Relaxed structures: In0.5625Ga0.4375As/In0.125Al0.875As0.5Sb0.5 on In0.625Al0.375As(001)

Each layer is strained to the substrate's lattice, and an alloy is one quasirandom cell.

Bulk In0.125Al0.875As0.5Sb0.5, strained in its (001) plane (14 Al, 8 As, 2 In and 8 Sb atoms), relaxed in r2SCAN+rVV10:
32
Lattice="8.3835 0 0 0 8.3835 0 0 0 11.9732" pbc="T T T"
Al 4.288 4.286 0.781
Al 8.248 4.171 0.899
Al 4.191 8.291 0.894
In 0.009 0.021 0.991
Sb 2.116 4.201 2.313
As 6.23 4.225 2.324
As 2.232 8.349 2.399
As 6.16 8.357 2.389
Al 6.165 2.103 3.672
Al 2.234 1.989 3.764
Al 6.258 6.29 3.763
Al 2.116 6.375 3.857
As 4.222 2.073 5.191
Sb 8.373 2.071 5.163
As 4.219 6.312 5.196
As 8.35 6.338 5.16
Al 4.185 4.19 6.489
Al 4.276 0.003 6.598
Al 0.024 4.319 6.585
Al 8.287 8.284 6.697
As 6.249 0.038 8.069
Sb 6.257 4.139 8.077
Sb 2.149 4.242 8.158
Sb 2.125 8.344 8.178
Al 6.258 1.973 9.575
Al 2.112 2.11 9.706
In 6.172 6.376 9.707
Al 2.247 6.284 9.837
Sb 8.33 2.146 11.194
Sb 4.231 2.059 11.28
Sb 0.054 6.232 11.284
As 4.153 6.325 11.382

A superlattice of the two layers (21 Al, 38 As, 11 Ga, 16 In and 10 Sb atoms), relaxed in r2SCAN:
96
Lattice="8.3835 0 0 0 8.3835 0 0 0 35.5379" pbc="T T T"
Ga 4.215 4.224 0.677
In 8.363 4.284 0.676
In 4.235 8.353 0.717
In 8.33 8.287 0.776
As 2.191 4.288 2.105
As 6.196 4.207 2.187
As 2.106 8.274 2.265
As 6.266 8.372 2.388
In 2.103 2.144 3.646
Ga 6.268 2.161 3.645
Ga 2.13 6.226 3.631
Ga 6.253 6.226 3.654
As 0 6.177 4.979
As 4.189 6.189 5.034
As 4.296 2.193 5.117
As 8.27 2.199 5.093
Ga 4.223 4.222 6.521
Ga 8.347 4.226 6.504
In 8.338 8.343 6.523
In 4.227 8.354 6.536
As 2.092 4.193 7.827
As 6.287 4.294 7.946
As 2.097 0.01 8.034
As 6.275 8.281 8.154
In 2.114 2.168 9.512
In 6.272 2.156 9.525
In 2.112 6.227 9.5
Ga 6.273 6.228 9.509
As 8.279 6.254 10.935
As 4.296 6.173 11.007
As 0.007 2.114 11.056
As 4.188 2.21 11.133
In 4.216 8.344 12.531
In 8.351 8.338 12.537
Ga 4.231 4.232 12.551
In 8.344 4.225 12.586
As 2.208 4.304 13.977
As 6.173 4.194 14.094
As 2.094 8.271 14.078
As 6.281 0.004 14.151
In 2.137 2.13 15.478
Ga 6.237 2.106 15.491
Ga 2.128 6.252 15.488
Ga 6.259 6.283 15.474
As 8.368 6.189 16.811
As 8.274 2.198 16.881
As 4.212 6.303 16.904
As 4.294 2.081 17.018
Al 4.299 4.232 18.279
Al 8.261 4.211 18.29
Al 4.225 8.342 18.349
In 8.365 8.369 18.326
Sb 2.1 4.215 19.755
As 6.27 4.235 19.776
As 2.205 8.354 19.782
As 6.191 8.356 19.835
Al 6.196 2.109 21.12
Al 2.213 1.985 21.186
Al 6.269 6.293 21.218
Al 2.115 6.394 21.286
Sb 0 2.072 22.636
As 4.218 2.072 22.613
As 4.216 6.32 22.642
As 8.361 6.344 22.62
Al 4.181 4.189 23.942
Al 4.274 0.011 24.052
Al 0.031 4.324 24.053
Al 8.292 8.285 24.167
As 6.247 0.038 25.535
Sb 6.257 4.141 25.543
Sb 2.152 4.244 25.636
Sb 2.129 8.345 25.652
Al 6.26 1.969 27.051
Al 2.109 2.108 27.188
In 6.177 6.38 27.19
Al 2.244 6.289 27.323
Sb 8.328 2.129 28.69
Sb 4.23 2.053 28.759
Sb 0.055 6.246 28.795
As 4.153 6.33 28.869
Al 4.289 4.282 30.231
Al 8.243 4.162 30.362
Al 4.184 8.295 30.369
In 0.015 0.027 30.514
Sb 2.121 4.188 31.765
As 6.22 4.216 31.786
As 2.262 8.355 31.929
As 6.129 8.361 31.893
Al 6.121 2.118 33.179
Al 6.242 6.269 33.247
Al 2.275 2.023 33.285
Al 2.133 6.331 33.347
Sb 8.364 2.059 34.585
As 8.347 6.321 34.572
As 4.224 6.198 34.711
As 4.227 2.182 34.772
